Relaxed structures: amorphous Sn64Si21Zn15 oxide

A learned potential made each cell by melting and quenching, and DFT then relaxed it at 0 K.

A cell of the glass, with its volume free (O63Si7Sn22Zn5), relaxed in r2SCAN+rVV10:
97
Lattice="10.7871 0 0 0 10.7871 0 0 0 10.7871" pbc="T T T"
O 5.893 4.987 0.227
Zn 3.142 7.998 0.243
O 10.181 9.953 0.285
O 8.609 1.77 0.579
O 10.509 7.461 0.68
O 4.303 9.727 0.823
O 2.504 6.285 0.852
O 1.258 3.749 0.981
O 6.75 7.849 1.235
Sn 4.075 5.081 1.25
Sn 0.527 5.654 1.297
Si 0.12 8.892 1.347
O 3.191 1.082 1.526
O 9.41 4.49 1.52
O 1.729 9.145 1.512
Sn 6.249 9.792 1.522
O 0.327 1.248 1.57
Sn 9.313 0.758 2.403
Sn 1.934 2.383 2.398
O 4.912 6.407 2.46
O 3.316 3.909 2.616
Si 6.395 6.973 2.604
O 10.149 9.364 2.715
Sn 3.076 10.146 2.755
O 7.568 10.666 2.776
O 7.677 6.078 2.87
Sn 8.068 4.204 3.112
O 0.529 6.292 3.096
O 5.089 10.534 3.096
O 6.134 3.68 3.19
O 8.939 2.462 3.382
O 2.213 0.825 3.798
O 0.983 3.371 3.802
O 6.429 8.078 3.813
O 3.222 8.805 4.145
O 10.162 0.579 4.271
Zn 2.771 4.526 4.489
Sn 6.115 0.15 4.736
Si 5.588 3.277 4.718
O 9.278 4.606 4.715
O 9.009 7.847 4.746
Sn 10.401 6.232 4.819
Sn 10.361 9.445 4.78
O 3.995 2.965 4.932
Sn 10.334 2.682 4.963
O 6.541 1.986 5.068
Si 7.418 8.111 5.139
O 0.755 7.882 5.171
O 3.691 6.078 5.281
Zn 2.811 1.459 5.564
O 1.142 5.125 5.609
O 7.289 9.664 5.598
O 6.069 4.46 5.699
Sn 2.764 7.873 5.822
O 4.572 0.435 6.13
O 1.004 1.758 6.237
O 7.084 6.984 6.201
O 9.202 2.353 6.549
Sn 5.331 6.105 6.478
O 9.885 9.862 6.62
O 4.576 7.991 6.822
O 2.027 9.413 6.946
Si 1.21 5.49 7.204
Sn 10.262 0.872 7.268
O 10.374 5.872 7.377
O 2.108 6.785 7.499
Si 5.075 0.975 7.607
O 6.628 0.684 7.904
O 4.655 2.521 7.913
O 1.783 4.161 7.913
O 5.743 5.473 8.385
Si 1.331 9.264 8.396
Zn 4.241 8.763 8.509
O 0.792 0.047 8.642
O 4.245 10.773 8.663
O 10.761 8.423 8.783
O 9.164 0.55 9.037
Sn 9.839 6.699 9.127
O 8.093 7.814 9.108
O 7.426 3.128 9.351
Sn 5.415 3.697 9.36
O 2.474 9.057 9.541
Zn 8.903 9.454 9.537
O 10.525 2.779 9.582
Sn 7.303 1.15 9.733
Sn 1.654 3.699 9.784
O 8.371 5.527 9.926
O 2.066 1.693 10.036
Sn 6.591 6.677 9.953
O 4.889 7.656 9.956
O 0.249 5.322 10.055
O 3.61 4.053 10.261
Sn 0.112 0.934 10.359
Sn 3.763 0.663 10.473
O 5.444 1.815 10.502
Sn 8.985 3.706 10.534
O 7.149 10.161 10.59

A cell of the glass, with its volume free (O65Si8Sn22Zn5), relaxed in r2SCAN+rVV10:
100
Lattice="10.8553 0 0 0 10.8553 0 0 0 10.8553" pbc="T T T"
Si 6.425 10.397 0.116
Zn 9.097 3.065 0.159
O 7.085 6.583 0.195
O 2.922 4.871 0.355
Sn 2.656 6.898 0.404
O 0.687 0.018 0.619
O 3.846 2.563 0.563
O 0.295 3.228 0.604
O 0.664 6.161 0.578
O 6.823 0.982 0.886
O 1.812 8.593 1.109
O 5.558 4.581 1.164
O 6.332 9.257 1.279
Si 6.759 5.658 1.472
Sn 9.807 5.935 1.526
O 8.145 4.86 1.74
O 8.799 10.408 1.872
O 9.075 2.183 2.001
Si 8.014 0.945 2.09
Sn 3.808 4.052 2.073
O 3.65 6.796 2.137
Sn 1.915 10.362 2.062
O 3.856 10.662 2.178
O 9.314 7.56 2.475
Sn 7.838 8.789 2.468
Sn 0.216 2.947 2.583
O 6.287 6.689 2.712
O 1.16 1.177 3.005
O 2.089 3.789 2.992
O 10.568 4.846 3.015
Sn 5.007 0.861 3.309
Si 4.685 6.793 3.332
O 4.907 2.821 3.351
O 7.018 0.845 3.453
O 4.433 5.23 3.852
Zn 1.404 5.325 4.024
O 1.344 9.684 3.956
O 7.511 4.103 4.23
O 1.955 7.047 4.294
O 7.267 9.104 4.35
O 9.435 10.795 4.437
O 4.821 7.907 4.484
Sn 0.371 0.546 4.742
O 10.792 2.592 4.697
Sn 5.659 3.994 4.971
Si 1.581 8.387 5.011
O 4.188 0.539 5.075
Zn 6.652 7.458 5.193
O 8.642 6.995 5.407
Sn 7.908 10.65 5.627
O 10.242 4.993 5.71
Sn 8.286 5.045 5.757
O 0.137 8.336 5.777
Zn 4.533 9.405 5.824
O 1.716 4.168 5.893
Si 0.177 3.622 5.986
O 6.324 5.715 5.995
O 6.686 2.441 6.143
O 2.64 8.969 6.088
O 4.242 3.327 6.286
Si 9.632 7.799 6.398
O 6.146 10.53 6.466
O 0.846 0.521 6.627
Sn 5.035 1.446 6.777
O 8.69 9.084 6.881
O 8.723 0.944 7.117
O 10.512 2.952 7.313
O 3.656 6.321 7.297
Sn 2.962 4.519 7.409
Zn 2.059 10.192 7.439
O 8.139 4.413 7.701
O 9.845 7.032 7.828
O 3.779 0.409 7.87
O 4.743 8.935 8.026
Sn 7.757 2.447 8.099
Sn 10.573 1.186 8.271
O 7.145 7.318 8.5
O 5.878 1.978 8.647
Sn 4.969 7.033 8.609
O 1.339 4.739 8.803
O 10.425 10.045 8.793
O 3.53 3.343 8.922
Sn 8.631 8.805 8.931
O 5.577 5.132 9.039
Si 4.084 10.091 9.007
O 1.372 1.66 9.226
O 2.509 9.856 9.333
Sn 7.568 5.499 9.391
Sn 0.103 6.238 9.392
O 1.579 7.546 9.45
O 9.137 1.916 9.469
O 7.492 10.115 9.791
Sn 5.226 3.357 10.092
O 7.279 3.562 10.129
Sn 1.931 3.25 10.234
O 9.425 5.215 10.197
O 9.855 8.002 10.317
Sn 0.746 9.285 10.289
O 4.969 10.56 10.262
O 4.276 7.523 10.352

A cell of the glass, with its volume free (O66Si7Sn23Zn6), relaxed in r2SCAN+rVV10:
102
Lattice="10.9379 0 0 0 10.9379 0 0 0 10.9379" pbc="T T T"
O 9.227 0.082 0.05
O 6.48 7.631 0.171
O 6.469 10.647 0.309
O 7.936 2.654 0.38
O 8.36 5.647 0.416
O 1.685 0.577 0.744
O 2.685 3.155 0.806
O 10.619 4.284 0.755
O 2.691 6.245 0.767
O 9.884 8.623 0.935
Sn 0.636 2.426 1.068
O 5.428 5.432 1.128
Sn 8.121 10.03 1.38
Sn 3.426 1.344 1.624
O 5.399 2.235 1.839
Sn 8.785 4.144 1.878
O 1.633 8.249 1.965
O 9.902 2.32 2.237
Si 2.787 7.122 2.153
Sn 6.16 7.103 2.189
O 4.193 7.947 2.374
O 7.214 8.739 2.527
O 7.515 5.541 2.722
Sn 10.831 8.809 2.723
O 9.628 10.422 2.73
O 7.353 0.669 2.832
O 1.746 1.982 2.776
O 4.103 10.917 2.766
Si 6.315 1.895 3.172
O 9.947 4.796 3.405
O 7.523 3.057 3.465
O 2.59 6.287 3.544
Zn 3.393 9.495 3.631
Sn 9.167 1.144 3.677
O 9.641 7.692 3.757
O 0.95 9.86 4.039
O 4.899 4.415 4.141
O 5.825 6.748 4.206
Si 1.408 2.225 4.324
O 5.432 1.809 4.484
O 1.195 3.795 4.535
Sn 6.867 4.897 4.482
O 0.035 1.44 4.68
Si 10.692 4.521 4.78
Sn 3.999 6.201 4.932
O 2.741 1.697 5.119
Sn 4.268 3.078 5.479
O 2.825 9.115 5.484
O 8.761 0.607 5.564
Sn 9.569 7.321 5.647
Si 1.221 9.483 5.584
O 9.736 3.54 5.726
O 0.076 5.843 5.672
O 8.174 5.806 5.685
O 3.338 4.713 6.214
O 0.269 8.373 6.248
O 6.739 3.754 6.381
O 6.053 0.3 6.61
O 4.511 7.067 6.621
O 1.043 10.808 6.557
Sn 10.284 1.404 6.676
O 8.297 8.576 6.736
O 1.078 2.415 7.017
Sn 2.719 0.896 7.131
Sn 8.563 4.438 7.202
Sn 7.688 10.477 7.155
O 4.216 2.236 7.277
Zn 3.458 8.487 7.291
Zn 6.212 2.062 7.377
Zn 0.634 6.448 7.566
O 9.45 6.648 7.717
O 9.202 2.583 7.94
Zn 3.714 5.685 7.931
O 9.409 0.116 8.085
O 3.376 10.213 8.135
O 2.264 7.142 8.211
Si 8.206 7.824 8.285
O 10.925 4.698 8.482
O 7.081 6.723 8.588
O 6.929 9.211 8.633
Sn 1.241 3.161 8.848
O 2.117 1.329 9.007
O 6.97 1.389 9.065
O 8.176 4.507 9.164
O 2.65 4.42 9.277
O 9.205 8.515 9.401
O 4.645 6.047 9.592
Sn 8.922 1.539 9.711
O 0.947 9.266 10.005
Sn 2.528 10.603 10.048
O 10.844 2.256 10.108
Sn 9.883 5.303 10.092
Zn 2.275 7.398 10.112
O 5.453 3.637 10.163
Sn 6.565 5.623 10.198
Sn 5.664 9.156 10.183
O 0.131 6.91 10.252
Si 10.506 8.466 10.358
O 3.7 8.964 10.443
O 4.214 0.875 10.718
Sn 6.062 1.835 10.817
Sn 3.829 4.68 10.936

A cell of the glass, with its volume free (O63Si7Sn22Zn5), relaxed in r2SCAN+rVV10:
97
Lattice="10.7811 0 0 0 10.7811 0 0 0 10.7811" pbc="T T T"
O 2.401 8.098 0.058
Sn 9.398 5.176 0.218
Sn 3.393 4.111 0.317
Zn 0.419 2.235 0.56
O 4.941 5.431 0.608
Sn 4.217 9.102 0.84
O 2.193 2.619 0.927
O 7.878 4.26 1.044
O 10.69 0.529 1.261
Sn 1.257 6.84 1.321
O 5.823 1.198 1.375
O 3.036 10.564 1.376
Sn 3.867 1.541 1.617
O 2.31 5.192 1.778
O 10.027 6.454 1.793
Zn 7.056 10.532 1.767
O 8.934 9.383 1.931
O 5.878 9.062 1.951
O 4.402 3.505 2.115
Sn 6.293 4.694 2.081
O 3.687 7.973 2.529
O 7.2 6.604 2.586
Zn 0.139 10.04 2.632
O 1.042 8.292 2.71
Sn 8.8 7.671 2.957
O 4.979 5.688 3.272
Sn 5.569 7.613 3.375
O 3.095 1.847 3.481
O 6.79 3.459 3.556
Sn 3.291 4.474 3.555
O 2.202 6.154 4.141
Sn 2.567 8.221 4.191
O 8.679 1.747 4.299
O 7.087 8.699 4.267
O 10.375 9.925 4.468
O 2.785 10.147 4.595
Si 2.586 0.942 4.704
Si 7.907 3.159 4.651
O 8.989 4.364 4.808
O 9.393 7.213 4.821
O 5.723 0.905 4.91
O 1.036 1.403 5.032
O 4.41 7.49 5.115
O 1.637 4.134 5.158
O 4.399 4.092 5.172
Sn 9.895 0.827 5.531
Si 1.522 5.831 5.636
O 1.229 7.699 5.638
Sn 6.701 10.145 5.605
O 3.237 1.679 6.068
Sn 10.244 8.641 6.055
Sn 5.183 2.386 6.196
O 7.158 2.96 6.151
Sn 8.953 5.696 6.259
O 8.554 10.241 6.307
Sn 4.776 5.808 6.383
O 6.872 5.772 6.476
O 0.22 5.624 6.633
Sn 1.414 2.774 6.679
O 2.726 5.853 6.785
O 5.348 9.484 6.792
O 10.252 2.22 6.93
O 0.217 10.213 7.081
O 9.252 7.509 7.431
O 4.995 3.999 7.515
O 8.889 4.535 7.905
O 5.29 1.265 7.962
Sn 6.931 4.207 8.036
O 1.804 1.215 8.099
O 4.831 6.855 8.145
Zn 3.596 0.442 8.164
O 1.485 3.761 8.39
Si 0.583 0.219 8.457
O 1.24 7.621 8.461
O 3.31 9.274 8.53
Sn 1.539 5.69 8.555
Sn 5.381 8.783 8.604
Zn 9.408 2.717 8.718
O 7.332 8.66 8.795
Si 8.68 7.837 8.989
O 7.417 2.576 9.118
O 10.103 0.87 9.249
Si 2.028 8.695 9.336
O 6.337 5.347 9.477
O 3.343 5.488 9.612
O 1.164 10.032 9.626
Si 4.972 6.128 9.792
O 8.598 6.487 9.818
O 9.763 8.76 9.766
Sn 6.079 1.364 9.995
O 5.107 10.292 10.027
O 4.376 2.441 10.404
O 10.088 3.416 10.432
O 0.617 5.823 10.443
O 5.042 7.705 10.365
O 7.693 0.278 10.758
Sn 9.493 10.391 10.766

A cell of the glass, with its volume free (O63Si7Sn22Zn5), relaxed in r2SCAN+rVV10:
97
Lattice="10.6976 0 0 0 10.6976 0 0 0 10.6976" pbc="T T T"
O 5.14 1.829 0.088
O 2.594 6.606 0.63
Sn 1.669 8.386 0.609
O 6.879 0.063 0.787
O 8.603 6.003 0.87
O 2.429 1.577 1.04
O 3.516 4.281 1.012
O 0.52 4.555 1.205
O 5.584 6.793 1.204
O 8.826 8.593 1.226
Sn 0.517 0.988 1.28
O 9.298 0.544 1.378
O 3.605 8.833 1.567
Si 8.212 10.082 1.559
O 7.318 3.457 1.699
Sn 6.085 1.659 1.895
O 0.945 9.762 1.963
Sn 1.99 5.424 2.144
O 0.633 7.177 2.329
Sn 9.102 6.797 2.595
O 4.763 0.205 2.756
Zn 3.284 1.536 2.767
O 4.746 2.852 2.818
O 0.359 2.088 2.929
Si 4.12 9.427 2.98
O 7.589 10.009 3.033
Sn 5.455 6.534 3.13
O 3.62 5.594 3.376
O 7.197 1.84 3.615
O 9.178 5.032 3.559
O 7.324 7.191 3.56
Sn 7.68 3.826 3.683
Sn 0.717 8.814 3.727
O 4.949 8.297 3.774
O 1.142 4.642 3.91
O 2.811 9.68 3.967
Si 0.989 3 4.083
O 9.55 8.197 4.088
O 6.011 4.884 4.205
O 2.561 2.548 4.284
Sn 4.218 3.83 4.524
Sn 7.663 8.935 4.645
O 1.627 7.568 5.033
O 0.734 10.198 5.238
O 5.993 10.003 5.257
O 0.11 2.711 5.408
Sn 6.726 1.219 5.495
O 8.524 0.114 5.55
O 4.986 2.293 5.601
Zn 1.516 5.703 5.585
O 7.721 3.104 5.68
Sn 2.603 9.087 5.943
Sn 10.256 0.93 6.042
O 3.271 4.871 6.02
O 7.228 8.044 6.447
O 9.223 5.075 6.467
O 4.188 7.922 6.609
Si 8.556 3.679 6.981
O 3.505 10.467 7.052
Sn 5.634 9.296 7.215
Zn 4.303 1.7 7.291
O 5.728 5.438 7.341
O 6.267 0.554 7.366
Sn 8.233 6.544 7.435
O 9.999 7.48 7.416
O 9.254 2.303 7.489
Sn 3.818 6.091 7.581
O 1.728 6.335 7.651
O 1.469 8.892 7.671
O 0.437 0.783 7.79
O 7.633 4.287 8.186
Si 0.696 7.521 8.183
O 5.723 2.653 8.349
Si 5.917 4.256 8.505
Sn 2.003 10.611 8.716
O 3.102 1.564 8.801
O 4.142 4.459 8.987
O 7.604 7.11 9.141
O 8.292 10.55 9.058
O 5.577 9.74 9.193
Sn 9.653 1.213 9.285
O 4.341 7.128 9.267
Sn 6.562 0.909 9.441
O 1.733 3.861 9.581
O 9.803 4.637 9.625
O 0.372 7.673 9.817
O 7.994 2.312 10.014
O 2.787 9.351 9.987
O 6.225 4.727 10.102
O 0.494 0.002 10.153
Sn 3.317 2.814 10.322
Zn 8.998 7.571 10.277
Si 0.38 3.994 10.393
Zn 4.612 8.768 10.501
O 10.55 2.438 10.655
Sn 8.093 4.259 10.677
Sn 4.455 5.742 10.685

A cell of the glass, with its volume free (O65Si8Sn22Zn5), relaxed in r2SCAN+rVV10:
100
Lattice="10.8061 0 0 0 10.8061 0 0 0 10.8061" pbc="T T T"
Sn 1.573 5.347 0.075
O 10.471 2.981 0.312
Zn 4.043 7.653 0.49
O 6.014 10.676 0.529
O 8.669 1.121 0.655
Sn 9.171 7.375 0.68
O 2.858 9.241 0.67
O 10.174 5.389 0.8
O 8.124 9.142 0.856
Zn 4.906 1.407 1
O 6.542 2.695 1.236
O 5.184 5.438 1.154
O 7.656 6.267 1.31
O 0.694 0.01 1.39
Sn 1.061 8.825 1.521
O 1.885 6.873 1.566
Si 7.786 1.852 1.841
O 1.719 4.249 1.797
O 5.508 7.891 1.806
Si 6.203 6.405 1.987
Sn 6.55 9.644 2.227
Sn 10.541 3.609 2.251
O 3.836 1.293 2.514
O 10.104 8.023 2.541
Zn 2.047 0.862 2.708
O 7.157 0.734 2.85
O 8.635 2.951 2.753
O 0.376 1.923 3.101
Sn 1.86 5.774 3.256
O 1.727 9.394 3.351
O 10.792 5.15 3.539
O 6.282 5.811 3.489
O 7.628 8.473 3.45
O 3.706 5.954 3.674
Si 9.211 8.657 3.776
Zn 5.178 1.211 3.894
O 5.298 10.011 3.897
O 9.581 10.194 4.039
O 5.988 3.029 4.076
Sn 4.768 4.565 4.5
O 1.259 7.149 4.732
Sn 10.679 0.828 4.819
O 8.471 5.093 4.769
Sn 7.795 3.164 4.912
O 3.175 3.425 4.867
Si 1.786 8.739 4.85
O 1.857 1.064 4.965
O 9.191 7.555 5.034
Sn 7.169 6.607 5.184
Si 4.888 9.152 5.214
O 5.617 7.753 5.251
O 9.598 2.431 5.369
Sn 10.284 5.841 5.413
O 3.302 8.923 5.371
Si 2.897 2.065 5.708
O 4.297 1.214 5.76
O 0.743 9.513 5.809
O 7.274 1.286 5.964
O 0.825 4.551 5.982
O 5.902 5.159 5.975
O 5.481 9.798 6.682
O 10.245 0.578 6.859
O 7.868 3.597 6.937
Sn 5.733 1.005 7.242
O 2.268 2.358 7.227
O 9.56 5.851 7.276
O 7.341 7.111 7.258
Sn 8.829 1.913 7.398
O 4.332 7.145 7.634
Zn 6.297 4.332 7.69
O 3.063 4.915 7.734
O 9.686 8.391 7.736
Sn 1.188 4.144 7.838
Sn 0.166 9.785 7.792
O 5.074 2.805 7.86
Si 8.835 7.098 8.025
Sn 5.825 8.321 8.093
O 1.874 9.149 8.408
O 10.196 3.067 8.463
O 7.385 1.032 8.621
Si 3.918 5.938 8.607
O 4.309 0.521 8.724
O 7.423 9.028 8.949
Sn 3.402 2.356 8.997
O 5.373 5.305 9.132
O 0.422 5.51 9.21
O 9.899 10.766 9.405
O 8.694 6.549 9.577
Sn 3.126 9.973 9.644
O 1.962 3.591 9.697
O 7.658 3.886 9.727
O 4.708 8.735 9.711
O 1.989 0.926 9.844
Sn 9.501 4.537 9.799
O 3.148 6.324 10.037
Sn 7.786 10.524 10.176
O 4.444 2.854 10.608
Sn 0.096 1.095 10.687
Sn 5.973 4.122 10.724
O 0.013 8.187 10.758
